Relaxed crystal structures

Rh2TiAl (I4/mmm), relaxed in r2SCAN:
{"group": "I4/mmm", "cell": {"a": 4.133, "c": 6.566}, "sites": [["Rh", "4d", 0, 0.5, 0.25], ["Ti", "2b", 0, 0, 0.5], ["Al", "2a", 0, 0, 0]]}

YPt2Al (Pnma), relaxed in r2SCAN:
{"group": "Pnma", "cell": {"a": 6.952, "b": 4.242, "c": 10.026}, "sites": [["Pt", "4c", 0.0718, 0.25, 0.3384], ["Pt", "4c", 0.2427, 0.25, 0.9653], ["Y", "4c", 0.7166, 0.25, 0.8275], ["Al", "4c", 0.9422, 0.25, 0.1049]]}
